Relaxed point defects in BiNaAsLiTe2Sr4 (Pmmn)

Each is one defect in a periodic cell, named by the atoms that it adds and removes. Nearby atoms may have rearranged, and its site needn't be the most stable one. Unless it was free, the lattice is the bulk crystal's, which may come from another functional.

One Te vacancy (As8Bi8Li8Na8Sr32Te15), relaxed in r2SCAN+rVV10:
79
Lattice="-9.5446 0 8.3618 9.5446 0 8.3618 0 15.872 16.7237" pbc="T T T"
Sr 1.193 1.875 4.725
Li -1.191 3.911 6.142
Bi -3.583 3.941 7.595
Bi 1.193 3.936 7.58
Sr -6.055 1.832 9.138
Sr -1.189 1.834 9.054
Sr 3.575 1.834 9.054
Sr -1.202 6.069 9.062
Te 1.193 0.007 10.45
Te -3.595 0.022 10.457
Te 5.981 0.022 10.457
Na 1.193 3.955 10.55
Te 1.193 7.897 10.456
Na -3.58 3.887 10.554
Na 5.966 3.887 10.554
Sr -1.181 9.834 11.906
As -5.971 3.939 11.97
As -1.193 3.945 11.985
As 3.579 3.945 11.985
As 8.357 3.939 11.97
Sr -3.559 1.865 13.222
Sr 1.193 1.873 13.207
Sr 5.946 1.865 13.222
Sr -3.581 6.023 13.19
Sr 1.193 6.025 13.2
Sr 5.968 6.023 13.19
Li -5.967 3.911 14.503
Li -1.192 3.949 14.52
Li 3.578 3.949 14.52
Na -1.166 12.039 14.537
Te -1.194 7.93 14.624
Te 3.58 7.93 14.624
Te -5.956 7.957 14.635
Bi -3.575 3.941 15.957
Bi 1.193 3.95 15.963
Sr -3.557 9.798 15.999
Sr 1.193 9.793 15.985
Sr 5.943 9.798 15.999
Sr 1.193 14.101 16.189
Sr -5.957 6.069 17.424
Sr -1.237 6.088 17.403
Sr 3.623 6.088 17.403
Sr -1.104 1.832 17.5
Bi -1.188 11.907 17.501
Bi 3.574 11.907 17.501
Te -3.59 7.93 18.813
Te 1.193 7.877 18.81
Te 5.976 7.93 18.813
Na 1.193 4.204 18.916
Li -3.58 11.888 18.946
Li 1.193 11.875 18.94
Li 5.966 11.888 18.946
Sr -1.193 9.808 20.237
Sr 3.58 9.808 20.237
Sr -5.964 13.984 20.228
Sr -1.164 13.983 20.237
Sr 3.55 13.983 20.237
Sr -5.977 9.834 20.267
As -8.352 11.868 21.446
As -3.587 11.908 21.477
As 1.193 11.913 21.46
As 5.973 11.908 21.477
Sr 1.193 6.054 21.619
Na -1.193 11.878 22.886
Na 3.579 11.878 22.886
Na -5.993 12.039 22.899
Te -1.203 7.957 22.997
Te -5.979 15.826 23.018
Te -1.179 15.857 22.976
Te 3.566 15.857 22.976
Sr 1.193 9.77 24.405
Sr -3.557 14.027 24.39
Sr 1.193 14.013 24.37
Sr 5.943 14.027 24.39
Bi -1.196 11.9 25.85
Bi 3.582 11.9 25.85
Li 1.193 11.903 27.286
Sr -1.194 13.984 28.589
Te -1.179 15.826 31.38
